Relaxed structures: P42/mnm Ti2N(110) on I4/mmm Ba2HfS4(110)

5 cells of Ti2N(110) on 2 of Ba2HfS4(110), with [1-10] along [1-10]; the film is strained by +4.1% and −0.2% in the plane and −0.9% along its normal. The learned potential PET-MAD placed the film on the substrate, for up to three pairs of terminations. DFT then relaxed up to 6 Å on each side of the interface, with the rest of the substrate held and the rest of the film rigid, and the same atoms of each slab alone.

The interface (28 Ba, 14 Hf, 40 N, 56 S and 80 Ti atoms), relaxed in r2SCAN+rVV10:
218
Lattice="6.9609 0 0 0 15.7373 0 0 0 50.4" pbc="T T F"
S 4.842 0.003 6.734
S 1.361 7.871 6.734
Hf 3.218 7.863 8.196
Hf 6.698 15.732 8.196
S 0.206 2.449 8.276
S 3.692 5.415 8.26
S 3.687 10.317 8.276
S 0.212 13.283 8.26
Ba 3.598 2.325 8.466
Ba 0.119 5.538 8.468
Ba 0.118 10.194 8.466
Ba 3.599 13.407 8.468
S 1.915 -0.001 9.787
S 5.396 7.867 9.787
S 1.929 7.857 10.182
S 5.41 15.726 10.182
S 3.504 2.57 11.746
Hf 6.914 7.864 11.688
S 0.023 10.439 11.746
Hf 3.433 15.732 11.688
Ba 0.073 2.216 11.764
S 0.015 5.291 11.754
Ba 3.56 5.645 11.769
Ba 3.554 10.085 11.764
S 3.495 13.16 11.754
Ba 0.08 13.513 11.769
S 1.74 0 13.464
S 5.221 0 13.464
S 1.74 7.869 13.464
S 5.221 7.869 13.464
Hf 0 0 15.204
Ba 3.481 2.238 15.204
S 0 2.557 15.204
S 3.481 5.312 15.204
Ba 0 5.631 15.204
Hf 3.481 7.869 15.204
Ba 0 10.107 15.204
S 3.481 10.425 15.204
S 0 13.181 15.204
Ba 3.481 13.499 15.204
S 1.74 0 16.944
S 5.221 0 16.944
S 1.74 7.869 16.944
S 5.221 7.869 16.944
Hf 3.481 0 18.685
Ba 0 2.238 18.685
S 3.481 2.557 18.685
S 0 5.312 18.685
Ba 3.481 5.631 18.685
Hf 0 7.869 18.685
Ba 3.481 10.107 18.685
S 0 10.425 18.685
S 3.481 13.181 18.685
Ba 0 13.499 18.685
S 1.74 0 20.425
S 5.221 0 20.425
S 1.74 7.869 20.425
S 5.221 7.869 20.425
Hf 0 0 22.165
Ba 3.481 2.238 22.165
S 0 2.557 22.165
S 3.481 5.312 22.165
Ba 0 5.631 22.165
Hf 3.481 7.869 22.165
Ba 0 10.107 22.165
S 3.481 10.425 22.165
S 0 13.181 22.165
Ba 3.481 13.499 22.165
S 1.74 0 23.905
S 5.221 0 23.905
S 1.74 7.869 23.905
S 5.221 7.869 23.905
Ba 6.948 2.176 25.431
Ba 3.495 5.695 25.433
Ba 3.486 10.031 25.416
Ba 6.958 13.577 25.417
S 6.885 10.449 25.485
S 3.554 13.16 25.485
S 3.475 2.605 25.612
S 0.01 5.266 25.614
Hf 3.513 0.061 25.716
Hf 6.931 7.81 25.716
S 1.84 7.898 27.387
S 1.646 15.715 27.389
S 5.251 0.119 27.578
S 5.199 7.75 27.582
Ba 0.053 10.309 28.504
Ba 3.435 13.303 28.504
Ba 3.151 2.219 28.782
Ba 0.344 5.653 28.785
Hf 3.378 7.965 29.423
Hf 0.112 15.648 29.425
S 3.125 10.417 29.542
S 0.368 13.196 29.543
S 0.141 2.362 30.594
S 3.353 5.516 30.587
S 0.063 8.601 30.892
S 3.434 15.01 30.892
Ti 5.158 0.882 31.349
Ti 5.296 6.994 31.347
Ti 4.867 10.181 31.322
Ti 5.589 13.43 31.323
Ti 5.224 3.939 31.362
Ti 1.717 0.803 31.892
Ti 1.75 3.938 31.933
Ti 1.78 7.072 31.892
Ti 1.857 10.159 31.858
Ti 1.64 13.454 31.858
N 1.748 11.806 33.14
N 5.231 0.797 33.332
N 1.769 2.385 33.271
Ti 3.808 2.372 33.316
Ti 6.658 2.376 33.303
N 5.23 3.938 33.321
N 1.729 5.491 33.271
Ti 3.8 5.5 33.305
Ti 6.651 5.505 33.316
N 5.228 7.08 33.332
N 1.787 8.661 33.284
Ti 3.812 8.652 33.318
Ti 6.658 8.677 33.334
N 5.246 10.225 33.293
Ti 3.811 11.796 33.312
Ti 6.647 11.816 33.312
N 5.212 13.388 33.294
Ti 3.801 14.936 33.335
N 1.71 14.953 33.284
Ti 6.646 14.961 33.318
Ti 1.742 0.792 34.68
Ti 1.749 3.938 34.698
Ti 1.756 7.084 34.68
Ti 1.747 10.248 34.681
Ti 1.751 13.365 34.681
Ti 5.239 0.786 35.339
Ti 5.23 3.938 35.333
Ti 5.221 7.091 35.339
Ti 5.23 10.232 35.333
Ti 5.23 13.382 35.333
N 1.75 0.79 36.734
Ti 0.333 2.358 36.734
Ti 3.165 2.37 36.734
N 5.229 2.365 36.732
N 1.75 3.937 36.734
Ti 0.333 5.506 36.734
Ti 3.165 5.517 36.734
N 5.229 5.512 36.732
N 1.75 7.085 36.734
Ti 0.333 8.653 36.734
Ti 3.165 8.665 36.734
N 5.229 8.66 36.732
N 1.75 10.232 36.734
Ti 0.333 11.8 36.734
Ti 3.165 11.812 36.734
N 5.229 11.807 36.732
N 1.75 13.38 36.734
Ti 0.333 14.948 36.734
Ti 3.165 14.96 36.734
N 5.229 14.954 36.732
Ti 5.231 0.789 38.141
Ti 5.231 3.936 38.141
Ti 5.231 7.084 38.141
Ti 5.231 10.231 38.141
Ti 5.231 13.379 38.141
Ti 1.751 0.788 38.786
Ti 1.751 3.936 38.786
Ti 1.751 7.083 38.786
Ti 1.751 10.231 38.786
Ti 1.751 13.378 38.786
N 1.749 2.362 40.148
N 1.749 5.51 40.148
N 1.749 8.657 40.148
N 1.749 11.805 40.148
N 1.749 14.952 40.148
N 5.231 0.789 40.191
Ti 3.81 2.362 40.172
Ti 6.651 2.363 40.172
N 5.231 3.937 40.191
Ti 3.81 5.51 40.172
Ti 6.651 5.51 40.172
N 5.231 7.084 40.191
Ti 3.81 8.657 40.172
Ti 6.651 8.658 40.172
N 5.231 10.232 40.191
Ti 3.81 11.805 40.172
Ti 6.651 11.805 40.172
N 5.231 13.379 40.191
Ti 3.81 14.952 40.172
Ti 6.651 14.953 40.172
Ti 1.75 0.788 41.557
Ti 1.75 3.935 41.557
Ti 1.75 7.083 41.557
Ti 1.75 10.23 41.557
Ti 1.75 13.378 41.557
Ti 5.238 0.788 42.251
Ti 5.238 3.936 42.251
Ti 5.238 7.083 42.251
Ti 5.238 10.231 42.251
Ti 5.238 13.378 42.251
Ti 0.344 2.362 43.477
Ti 3.164 2.36 43.471
N 5.234 2.36 43.473
Ti 0.344 5.509 43.477
Ti 3.164 5.508 43.471
N 5.234 5.507 43.473
Ti 0.344 8.657 43.477
Ti 3.164 8.655 43.471
N 5.234 8.655 43.473
Ti 0.344 11.804 43.477
Ti 3.164 11.803 43.471
N 5.234 11.802 43.473
N 5.234 14.95 43.473
Ti 0.344 14.952 43.477
Ti 3.164 14.95 43.471
N 1.754 0.787 43.684
N 1.754 3.934 43.684
N 1.754 7.082 43.684
N 1.754 10.229 43.684
N 1.754 13.377 43.684

The strained slab of P42/mnm Ti2N(110) alone (40 N and 80 Ti atoms), relaxed in r2SCAN+rVV10:
120
Lattice="6.9609 0 0 0 15.7373 0 0 0 25.6" pbc="T T F"
Ti 5.229 0.793 6.671
Ti 5.228 3.939 6.671
Ti 5.222 7.088 6.671
Ti 5.229 10.235 6.671
Ti 5.233 13.381 6.671
Ti 1.753 0.792 7.175
Ti 1.753 3.94 7.175
Ti 1.752 7.087 7.175
Ti 1.753 10.235 7.175
Ti 1.753 13.382 7.175
N 1.753 2.366 8.441
N 1.753 5.513 8.441
N 1.753 8.661 8.441
N 1.753 11.808 8.441
N 1.753 14.956 8.441
Ti 3.809 2.366 8.543
Ti 6.658 2.366 8.54
Ti 3.809 5.513 8.543
Ti 6.658 5.514 8.538
Ti 3.809 8.662 8.543
Ti 6.658 8.66 8.539
Ti 3.809 11.809 8.542
Ti 6.658 11.808 8.54
Ti 3.809 14.956 8.541
Ti 6.658 14.956 8.54
N 5.233 0.792 8.594
N 5.233 3.94 8.594
N 5.232 7.087 8.594
N 5.233 10.235 8.594
N 5.233 13.382 8.594
Ti 1.753 0.792 9.931
Ti 1.753 3.94 9.931
Ti 1.753 7.087 9.931
Ti 1.753 10.234 9.931
Ti 1.753 13.382 9.931
Ti 5.234 0.793 10.595
Ti 5.234 3.94 10.595
Ti 5.234 7.088 10.595
Ti 5.234 10.235 10.595
Ti 5.234 13.383 10.595
N 1.754 0.792 11.985
Ti 0.337 2.36 11.985
Ti 3.169 2.372 11.985
N 5.233 2.366 11.983
N 1.754 3.939 11.985
Ti 0.337 5.508 11.985
Ti 3.169 5.519 11.985
N 5.233 5.514 11.983
N 1.754 7.087 11.985
Ti 0.337 8.655 11.985
Ti 3.169 8.666 11.985
N 5.233 8.661 11.983
N 1.754 10.234 11.985
Ti 0.337 11.802 11.985
Ti 3.169 11.814 11.985
N 5.233 11.809 11.983
N 1.754 13.382 11.985
Ti 0.337 14.95 11.985
Ti 3.169 14.961 11.985
N 5.233 14.956 11.983
Ti 5.235 0.791 13.392
Ti 5.235 3.938 13.392
Ti 5.235 7.086 13.392
Ti 5.235 10.233 13.392
Ti 5.235 13.381 13.392
Ti 1.755 0.79 14.037
Ti 1.755 3.938 14.037
Ti 1.755 7.085 14.037
Ti 1.755 10.232 14.037
Ti 1.755 13.38 14.037
N 5.235 0.791 15.441
N 1.753 2.364 15.399
Ti 3.814 2.364 15.423
Ti 6.655 2.365 15.422
N 5.235 3.939 15.441
N 1.753 5.512 15.399
Ti 3.814 5.512 15.423
Ti 6.655 5.512 15.422
N 5.235 7.086 15.441
N 1.753 8.659 15.399
Ti 3.814 8.659 15.423
Ti 6.655 8.659 15.422
N 5.235 10.233 15.441
N 1.753 11.807 15.399
Ti 3.814 11.807 15.423
Ti 6.655 11.807 15.422
N 5.235 13.381 15.441
N 1.753 14.954 15.399
Ti 3.814 14.954 15.423
Ti 6.655 14.954 15.422
Ti 1.754 0.79 16.808
Ti 1.754 3.937 16.808
Ti 1.754 7.085 16.808
Ti 1.754 10.232 16.808
Ti 1.754 13.38 16.808
Ti 5.242 0.79 17.502
Ti 5.242 3.938 17.502
Ti 5.242 7.085 17.502
Ti 5.242 10.232 17.502
Ti 5.242 13.38 17.502
Ti 0.348 2.364 18.728
Ti 3.168 2.362 18.722
N 5.238 2.361 18.724
Ti 0.348 5.511 18.728
Ti 3.168 5.51 18.722
N 5.238 5.509 18.724
Ti 0.348 8.659 18.728
Ti 3.168 8.657 18.722
N 5.238 8.656 18.724
Ti 0.348 11.806 18.728
Ti 3.168 11.805 18.722
N 5.238 11.804 18.724
Ti 0.348 14.954 18.728
Ti 3.168 14.952 18.722
N 5.238 14.951 18.724
N 1.758 0.789 18.934
N 1.758 3.936 18.934
N 1.758 7.084 18.934
N 1.758 10.231 18.934
N 1.758 13.379 18.934

The interface (28 Ba, 14 Hf, 40 N, 56 S and 80 Ti atoms), relaxed in r2SCAN+rVV10:
218
Lattice="6.9609 0 0 0 15.7373 0 0 0 51.2" pbc="T T F"
S 4.842 0.003 6.769
S 1.361 7.871 6.769
Hf 3.218 7.863 8.23
Hf 6.698 15.732 8.23
S 0.206 2.449 8.311
S 3.692 5.415 8.294
S 3.687 10.317 8.311
S 0.212 13.283 8.294
Ba 3.598 2.325 8.5
Ba 0.119 5.538 8.502
Ba 0.118 10.194 8.5
Ba 3.599 13.407 8.502
S 1.915 -0.001 9.821
S 5.396 7.867 9.821
S 1.929 7.857 10.216
S 5.41 15.726 10.216
Hf 6.914 7.864 11.722
Hf 3.433 15.732 11.722
Ba 0.073 2.216 11.798
S 3.504 2.57 11.78
S 0.015 5.291 11.788
Ba 3.56 5.645 11.803
Ba 3.554 10.085 11.798
S 0.023 10.439 11.78
S 3.495 13.16 11.788
Ba 0.08 13.513 11.803
S 1.74 0 13.498
S 5.221 0 13.498
S 1.74 7.869 13.498
S 5.221 7.869 13.498
Hf 0 0 15.239
Ba 3.481 2.238 15.239
S 0 2.557 15.239
S 3.481 5.312 15.239
Ba 0 5.631 15.239
Hf 3.481 7.869 15.239
Ba 0 10.107 15.239
S 3.481 10.425 15.239
S 0 13.181 15.239
Ba 3.481 13.499 15.239
S 1.74 0 16.979
S 5.221 0 16.979
S 1.74 7.869 16.979
S 5.221 7.869 16.979
Hf 3.481 0 18.719
Ba 0 2.238 18.719
S 3.481 2.557 18.719
S 0 5.312 18.719
Ba 3.481 5.631 18.719
Hf 0 7.869 18.719
Ba 3.481 10.107 18.719
S 0 10.425 18.719
S 3.481 13.181 18.719
Ba 0 13.499 18.719
S 1.74 0 20.459
S 5.221 0 20.459
S 1.74 7.869 20.459
S 5.221 7.869 20.459
Hf 0 0 22.2
Ba 3.481 2.238 22.2
S 0 2.557 22.2
S 3.481 5.312 22.2
Ba 0 5.631 22.2
Hf 3.481 7.869 22.2
Ba 0 10.107 22.2
S 3.481 10.425 22.2
S 0 13.181 22.2
Ba 3.481 13.499 22.2
S 1.74 0 23.94
S 5.221 0 23.94
S 1.74 7.869 23.94
S 5.221 7.869 23.94
Ba 0.066 13.531 25.428
Ba 3.507 10.055 25.455
S 3.484 13.126 25.512
Ba 0.09 2.145 25.615
Ba 3.425 5.666 25.615
S 3.519 2.533 25.675
S 6.952 5.305 25.712
Hf 6.913 7.893 25.736
Hf 3.499 15.712 25.746
S 6.829 10.484 25.751
S 1.813 8.1 27.299
S 5.522 15.582 27.367
S 5.199 7.894 27.578
S 1.842 15.608 27.573
Ba 3.691 13.31 28.587
Ba 3.788 2.071 28.823
Ba 6.631 5.389 28.889
Ba 6.832 10.079 29.137
S 3.358 5.192 29.151
Hf 3.277 7.685 29.191
S 0.384 2.496 29.422
Hf 0.157 0.043 29.587
S 3.45 10.337 29.836
S 0.902 13.392 30.176
S 0.94 7.519 30.385
S 4.607 15.357 30.605
Ti 1.998 2.463 31.441
Ti 2.448 5.788 31.463
Ti 2.365 11.911 31.529
Ti 2.348 15.186 31.464
Ti 2.457 8.9 31.598
Ti 4.5 1.017 32.744
N 2.35 4.133 32.681
N 5.844 5.691 32.738
N 2.392 0.983 32.792
N 5.851 2.559 32.793
Ti 0.289 7.288 32.828
Ti 4.49 7.277 32.787
N 5.896 8.894 32.767
N 5.902 12.021 32.779
Ti 0.315 13.602 32.82
N 2.425 13.586 32.804
Ti 4.518 13.582 32.762
Ti 0.28 0.977 32.939
Ti 0.253 4.133 32.926
Ti 4.463 4.127 32.858
N 2.398 7.285 32.901
Ti 0.323 10.454 32.95
N 2.443 10.458 32.909
Ti 4.545 10.463 32.916
N 5.926 15.14 32.953
Ti 2.405 2.575 34.183
Ti 2.378 5.69 34.212
Ti 2.424 12.039 34.24
Ti 2.426 15.158 34.216
Ti 2.407 8.868 34.256
Ti 5.811 2.582 34.899
Ti 5.837 5.714 34.876
Ti 5.857 8.863 34.882
Ti 5.857 12.006 34.895
Ti 5.818 15.156 34.93
Ti 0.955 0.996 36.247
Ti 0.954 4.137 36.236
Ti 3.784 1.002 36.287
N 5.847 1.008 36.294
N 2.369 2.569 36.256
Ti 3.781 4.143 36.257
N 5.845 4.148 36.281
N 2.364 5.712 36.267
Ti 0.95 7.285 36.269
Ti 3.788 7.285 36.282
N 5.845 7.287 36.28
N 2.374 8.866 36.292
Ti 0.962 10.444 36.267
Ti 3.8 10.44 36.278
N 5.864 10.44 36.285
N 2.378 12.015 36.283
Ti 0.957 13.593 36.267
Ti 3.791 13.595 36.295
N 5.85 13.578 36.296
N 2.369 15.164 36.273
Ti 5.85 2.571 37.681
Ti 5.85 5.719 37.681
Ti 5.85 8.866 37.681
Ti 5.85 12.014 37.681
Ti 5.85 15.161 37.681
Ti 2.371 2.571 38.326
Ti 2.371 5.718 38.326
Ti 2.371 8.866 38.326
Ti 2.371 12.013 38.326
Ti 2.371 15.161 38.326
Ti 0.304 0.998 39.725
N 2.368 0.997 39.701
Ti 4.434 0.998 39.726
N 5.85 2.572 39.723
Ti 0.304 4.145 39.725
N 2.368 4.144 39.701
Ti 4.434 4.145 39.726
N 5.85 5.719 39.723
Ti 0.304 7.293 39.725
N 2.368 7.292 39.701
Ti 4.434 7.293 39.726
N 5.85 8.867 39.723
Ti 0.304 10.44 39.725
N 2.368 10.439 39.701
Ti 4.434 10.44 39.726
N 5.85 12.014 39.723
Ti 0.304 13.587 39.725
N 2.368 13.586 39.701
Ti 4.434 13.588 39.726
N 5.85 15.162 39.723
Ti 2.37 2.569 41.096
Ti 2.37 5.717 41.096
Ti 2.37 8.864 41.096
Ti 2.37 12.012 41.096
Ti 2.37 15.159 41.096
Ti 5.853 2.569 41.761
Ti 5.853 5.717 41.761
Ti 5.853 8.864 41.761
Ti 5.853 12.012 41.761
Ti 5.853 15.159 41.761
Ti 0.987 0.994 43.098
Ti 3.756 0.993 43.097
Ti 0.987 4.142 43.098
Ti 3.756 4.14 43.097
Ti 0.987 7.289 43.098
Ti 3.756 7.288 43.097
Ti 0.987 10.437 43.098
Ti 3.756 10.435 43.097
Ti 0.987 13.584 43.098
Ti 3.756 13.583 43.097
N 5.852 0.996 43.211
N 2.37 2.568 43.19
N 5.852 4.143 43.211
N 2.37 5.715 43.19
N 5.852 7.291 43.211
N 2.37 8.863 43.19
N 5.852 10.438 43.211
N 2.37 12.01 43.19
N 5.852 13.586 43.211
N 2.37 15.158 43.19
Ti 5.843 2.568 44.453
Ti 5.843 5.715 44.453
Ti 5.843 8.863 44.453
Ti 5.843 12.01 44.453
Ti 5.843 15.158 44.453

The strained slab of P42/mnm Ti2N(110) alone (40 N and 80 Ti atoms), relaxed in r2SCAN+rVV10:
120
Lattice="6.9609 0 0 0 15.7373 0 0 0 25.92" pbc="T T F"
Ti 2.341 2.573 6.538
Ti 2.341 5.721 6.538
Ti 2.341 8.868 6.538
Ti 2.341 12.016 6.538
Ti 2.341 15.163 6.538
Ti 0.237 1 7.809
N 2.342 1 7.775
Ti 4.446 1 7.808
N 5.822 2.574 7.756
Ti 0.237 4.147 7.809
N 2.342 4.147 7.775
Ti 4.446 4.147 7.808
N 5.822 5.721 7.756
Ti 0.237 7.295 7.809
N 2.342 7.295 7.775
Ti 4.446 7.295 7.808
N 5.822 8.868 7.756
Ti 0.237 10.442 7.809
N 2.342 10.442 7.775
Ti 4.446 10.442 7.808
N 5.822 12.016 7.756
Ti 0.237 13.589 7.809
N 2.342 13.59 7.775
Ti 4.446 13.59 7.808
N 5.822 15.163 7.756
Ti 2.342 2.574 9.196
Ti 2.342 5.721 9.196
Ti 2.342 8.869 9.196
Ti 2.342 12.016 9.196
Ti 2.342 15.163 9.196
Ti 5.822 2.574 9.861
Ti 5.822 5.721 9.861
Ti 5.822 8.869 9.861
Ti 5.822 12.016 9.861
Ti 5.822 15.164 9.861
Ti 0.922 1 11.229
Ti 3.761 1 11.229
N 5.822 1 11.24
N 2.341 2.574 11.236
Ti 0.922 4.147 11.229
Ti 3.761 4.147 11.229
N 5.822 4.148 11.24
N 2.341 5.721 11.236
Ti 0.922 7.295 11.229
Ti 3.761 7.295 11.229
N 5.822 7.295 11.24
N 2.341 8.869 11.236
Ti 0.922 10.442 11.229
Ti 3.761 10.442 11.229
N 5.822 10.443 11.24
N 2.341 12.016 11.236
Ti 0.922 13.59 11.229
Ti 3.761 13.59 11.229
N 5.822 13.59 11.24
N 2.341 15.164 11.236
Ti 5.822 2.574 12.639
Ti 5.822 5.722 12.639
Ti 5.822 8.869 12.639
Ti 5.822 12.017 12.639
Ti 5.822 15.164 12.639
Ti 2.342 2.573 13.284
Ti 2.342 5.721 13.284
Ti 2.342 8.868 13.284
Ti 2.342 12.016 13.284
Ti 2.342 15.163 13.284
Ti 0.276 1 14.683
N 2.34 1 14.66
Ti 4.405 1.001 14.684
N 5.822 2.575 14.681
Ti 0.276 4.148 14.683
N 2.34 4.147 14.66
Ti 4.405 4.148 14.684
N 5.822 5.722 14.681
Ti 0.276 7.295 14.683
N 2.34 7.294 14.66
Ti 4.405 7.296 14.684
N 5.822 8.869 14.681
Ti 0.276 10.443 14.683
N 2.34 10.442 14.66
Ti 4.405 10.443 14.684
N 5.822 12.017 14.681
Ti 0.276 13.59 14.683
N 2.34 13.589 14.66
Ti 4.405 13.591 14.684
N 5.822 15.164 14.681
Ti 2.341 2.572 16.055
Ti 2.341 5.72 16.055
Ti 2.341 8.867 16.055
Ti 2.341 12.014 16.055
Ti 2.341 15.162 16.055
Ti 5.824 2.572 16.719
Ti 5.824 5.72 16.719
Ti 5.824 8.867 16.719
Ti 5.824 12.015 16.719
Ti 5.824 15.162 16.719
Ti 0.958 0.997 18.056
Ti 3.727 0.996 18.055
N 2.342 2.571 18.148
Ti 0.958 4.144 18.056
Ti 3.727 4.143 18.055
N 2.342 5.718 18.148
Ti 0.958 7.292 18.056
Ti 3.727 7.291 18.055
N 2.342 8.866 18.148
Ti 0.958 10.439 18.056
Ti 3.727 10.438 18.055
N 2.342 12.013 18.148
Ti 0.958 13.587 18.056
Ti 3.727 13.585 18.055
N 2.342 15.16 18.148
N 5.823 0.999 18.169
N 5.823 4.146 18.169
N 5.823 7.293 18.169
N 5.823 10.441 18.169
N 5.823 13.588 18.169
Ti 5.814 2.571 19.412
Ti 5.814 5.718 19.412
Ti 5.814 8.866 19.412
Ti 5.814 12.013 19.412
Ti 5.814 15.161 19.412

The interface (28 Ba, 14 Hf, 40 N, 56 S and 80 Ti atoms), relaxed in r2SCAN+rVV10:
218
Lattice="6.9609 0 0 0 15.7373 0 0 0 51.2" pbc="T T F"
S 4.842 0.003 6.804
S 1.361 7.871 6.804
S 0.206 2.449 8.346
S 3.692 5.415 8.33
Hf 3.218 7.863 8.266
S 3.687 10.317 8.346
S 0.212 13.283 8.33
Hf 6.698 15.732 8.266
Ba 3.598 2.325 8.536
Ba 0.119 5.538 8.538
Ba 0.118 10.194 8.536
Ba 3.599 13.407 8.538
S 1.915 -0.001 9.856
S 5.396 7.867 9.856
S 1.929 7.857 10.252
S 5.41 15.726 10.252
Ba 0.073 2.216 11.834
S 3.504 2.57 11.816
S 0.015 5.291 11.824
Ba 3.56 5.645 11.839
Hf 6.914 7.864 11.758
Ba 3.554 10.085 11.834
S 0.023 10.439 11.816
S 3.495 13.16 11.824
Ba 0.08 13.513 11.839
Hf 3.433 15.732 11.758
S 1.74 0 13.534
S 5.221 0 13.534
S 1.74 7.869 13.534
S 5.221 7.869 13.534
Hf 0 0 15.274
Ba 3.481 2.238 15.274
S 0 2.557 15.274
S 3.481 5.312 15.274
Ba 0 5.631 15.274
Hf 3.481 7.869 15.274
Ba 0 10.107 15.274
S 3.481 10.425 15.274
S 0 13.181 15.274
Ba 3.481 13.499 15.274
S 1.74 0 17.015
S 5.221 0 17.015
S 1.74 7.869 17.015
S 5.221 7.869 17.015
Hf 3.481 0 18.755
Ba 0 2.238 18.755
S 3.481 2.557 18.755
S 0 5.312 18.755
Ba 3.481 5.631 18.755
Hf 0 7.869 18.755
Ba 3.481 10.107 18.755
S 0 10.425 18.755
S 3.481 13.181 18.755
Ba 0 13.499 18.755
S 1.74 0 20.495
S 5.221 0 20.495
S 1.74 7.869 20.495
S 5.221 7.869 20.495
Hf 0 0 22.235
Ba 3.481 2.238 22.235
S 0 2.557 22.235
S 3.481 5.312 22.235
Ba 0 5.631 22.235
Hf 3.481 7.869 22.235
Ba 0 10.107 22.235
S 3.481 10.425 22.235
S 0 13.181 22.235
Ba 3.481 13.499 22.235
S 1.74 0 23.975
S 5.221 0 23.975
S 1.74 7.869 23.975
S 5.221 7.869 23.975
Ba 0.04 2.192 25.532
Ba 0.014 13.546 25.497
Ba 3.494 5.709 25.614
Ba 3.467 9.991 25.59
S 0.028 10.445 25.625
S 3.514 13.159 25.574
Hf 3.488 0.044 25.758
S 3.456 2.589 25.766
S 6.942 5.253 25.758
Hf 6.941 7.814 25.848
S 5.418 0.06 27.345
S 1.842 7.798 27.467
S 5.163 7.847 27.531
S 1.755 15.729 27.56
Ba 3.347 13.269 28.617
Ba 6.676 10.335 28.692
Ba 3.457 2.176 29.07
Ba 6.784 5.57 29.082
Hf 6.902 15.597 29.404
S 3.707 10.382 29.456
S 0.457 13.183 29.58
Hf 3.01 8.062 29.806
S 3.83 5.539 29.865
S 0.433 2.26 30
S 0.625 8.21 30.382
S 4.611 15.226 30.355
N 2.838 8.48 32.047
N 2.718 2.256 32.081
Ti 1.161 10.038 32.141
Ti 4 10.219 32.081
N 2.581 11.773 32.101
Ti 1.11 13.317 32.083
Ti 1.146 0.745 32.152
Ti 1.112 3.697 32.191
Ti 3.952 3.907 32.224
Ti 3.992 6.782 32.241
N 2.485 14.862 32.221
N 5.989 3.851 32.312
N 2.364 5.319 32.273
N 6.066 10.148 32.288
Ti 3.977 13.379 32.276
Ti 3.99 0.646 32.374
Ti 1.141 6.973 32.357
N 6.005 6.925 32.471
N 6.008 13.254 32.475
N 6.07 0.707 32.581
Ti 6.064 2.335 33.616
Ti 6.024 5.333 33.614
Ti 6.047 8.568 33.572
Ti 6.077 11.665 33.56
Ti 6.125 14.836 33.632
Ti 2.503 2.237 34.233
Ti 2.597 8.542 34.173
Ti 2.531 11.689 34.212
Ti 2.55 5.391 34.293
Ti 2.483 14.844 34.284
N 6.042 8.541 35.644
N 2.549 10.113 35.628
Ti 0.482 0.679 35.736
N 2.524 0.686 35.664
Ti 4.581 0.674 35.683
N 6.024 2.239 35.674
Ti 0.483 3.83 35.701
N 2.537 3.806 35.657
Ti 4.597 3.813 35.689
N 6.015 5.404 35.676
Ti 0.502 6.971 35.682
N 2.556 6.987 35.662
Ti 4.604 6.982 35.695
Ti 0.494 10.117 35.672
Ti 4.602 10.118 35.671
N 6.02 11.692 35.652
Ti 0.488 13.252 35.72
N 2.531 13.251 35.654
Ti 4.587 13.261 35.676
N 6.016 14.839 35.674
Ti 2.542 2.248 37.066
Ti 2.542 5.396 37.066
Ti 2.542 8.543 37.066
Ti 2.542 11.691 37.066
Ti 2.542 14.838 37.066
Ti 6.023 2.248 37.711
Ti 6.023 5.395 37.711
Ti 6.023 8.542 37.711
Ti 6.023 11.69 37.711
Ti 6.023 14.837 37.711
Ti 1.125 0.67 39.117
Ti 3.956 0.682 39.117
N 6.02 0.676 39.115
N 2.541 2.249 39.117
Ti 1.125 3.817 39.117
Ti 3.956 3.829 39.117
N 6.02 3.824 39.115
N 2.541 5.397 39.117
Ti 1.125 6.965 39.117
Ti 3.956 6.976 39.117
N 6.02 6.971 39.115
N 2.541 8.544 39.117
Ti 1.125 10.112 39.117
Ti 3.956 10.124 39.117
N 6.02 10.119 39.115
N 2.541 11.692 39.117
Ti 1.125 13.26 39.117
Ti 3.956 13.271 39.117
N 6.02 13.266 39.115
N 2.541 14.839 39.117
Ti 6.022 2.249 40.484
Ti 6.022 5.397 40.484
Ti 6.022 8.544 40.484
Ti 6.022 11.692 40.484
Ti 6.022 14.839 40.484
Ti 2.542 2.249 41.168
Ti 2.542 5.396 41.168
Ti 2.542 8.544 41.168
Ti 2.542 11.691 41.168
Ti 2.542 14.838 41.168
Ti 0.477 0.673 42.514
Ti 4.605 0.674 42.513
N 6.022 2.248 42.485
Ti 0.477 3.821 42.514
Ti 4.605 3.822 42.513
N 6.022 5.396 42.485
Ti 0.477 6.968 42.514
Ti 4.605 6.969 42.513
N 6.022 8.543 42.485
Ti 0.477 10.116 42.514
Ti 4.605 10.117 42.513
N 6.022 11.691 42.485
Ti 0.477 13.263 42.514
Ti 4.605 13.264 42.513
N 6.022 14.838 42.485
N 2.542 0.675 42.659
N 2.542 3.822 42.659
N 2.542 6.97 42.659
N 2.542 10.117 42.659
N 2.542 13.265 42.659
Ti 2.541 2.248 43.927
Ti 2.541 5.396 43.927
Ti 2.541 8.543 43.927
Ti 2.541 11.691 43.927
Ti 2.541 14.838 43.927
Ti 6.014 2.245 44.435
Ti 6.014 5.393 44.435
Ti 6.014 8.54 44.435
Ti 6.014 11.688 44.435
Ti 6.014 14.835 44.435
